Relaxed point defects in CrGa2S4 (I-4)

Each is one defect in a periodic cell, named by the atoms that it adds and removes. Nearby atoms may have rearranged, and its site needn't be the most stable one. Unless it was free, the lattice is the bulk crystal's, which may come from another functional.

One Ga vacancy (Cr10Ga19S40, net moment 1 μB), relaxed in r2SCAN:
69
Lattice="0 -5.7119 -9.4553 -5.7119 5.7119 -9.4553 -2.8559 19.9915 -23.6383" pbc="T T T"
S -6.915 18.422 -36.734
S -7.021 21.355 -34.379
S -7.025 15.736 -34.193
Ga -5.643 17.136 -33.007
S -7.11 12.766 -31.936
S -7.132 18.493 -31.911
S -4.236 15.808 -31.799
S -7.251 15.73 -29.585
S -7.256 21.391 -29.552
S -4.193 18.584 -29.539
S -4.392 12.601 -29.436
Cr -5.75 17.174 -28.386
Cr -5.75 11.37 -28.228
S -4.356 15.745 -27.369
S -7.149 12.981 -27.203
S -4.287 9.871 -27.144
S -7.148 18.665 -27.118
Ga -5.655 14.399 -26.141
Ga -5.732 8.533 -25.956
Ga -5.729 20.032 -25.949
S -4.395 12.873 -24.948
S -7.041 15.727 -24.867
S -4.365 7.122 -24.816
S -4.356 18.614 -24.816
Ga -5.715 11.483 -23.707
Cr -2.846 14.251 -23.745
Ga -5.696 17.136 -23.684
Ga -5.694 5.72 -23.605
Cr -2.856 8.581 -23.609
S -4.289 15.742 -22.554
S -4.313 10.146 -22.488
S -4.252 4.38 -22.446
Ga -2.821 5.74 -21.293
Ga -2.871 11.456 -21.307
Ga -2.982 17.08 -21.24
S -1.462 4.324 -20.08
S -4.189 7.143 -20.129
S -4.196 12.874 -20.095
Ga -2.869 8.578 -18.964
Ga -2.839 2.882 -18.869
Cr -5.685 5.707 -18.857
Cr -5.731 11.42 -18.946
Ga -2.85 14.251 -18.888
Cr -5.693 0.023 -18.849
S -4.284 9.901 -17.753
S -1.434 1.509 -17.715
S -4.259 4.193 -17.679
Ga -5.71 8.562 -16.593
Ga -5.608 2.814 -16.394
S -1.343 4.3 -15.389
S -4.397 7.138 -15.387
S -4.4 1.47 -15.09
Cr -2.896 2.874 -14.165
Ga -5.743 5.747 -14.18
Cr -2.839 8.584 -14.242
S -1.438 1.318 -13.004
S -4.313 4.433 -12.974
S -1.415 7.073 -13.016
Ga -2.81 -0.127 -11.878
Ga -2.856 5.754 -11.821
S -1.457 -1.447 -10.57
S -1.58 4.28 -10.627
S -4.168 7.186 -10.622
Ga -2.929 2.816 -9.479
S -1.462 1.527 -8.272
S -4.347 4.114 -8.228
S -1.309 4.283 -5.919
Cr -2.813 2.814 -4.856
S -1.474 1.409 -3.531
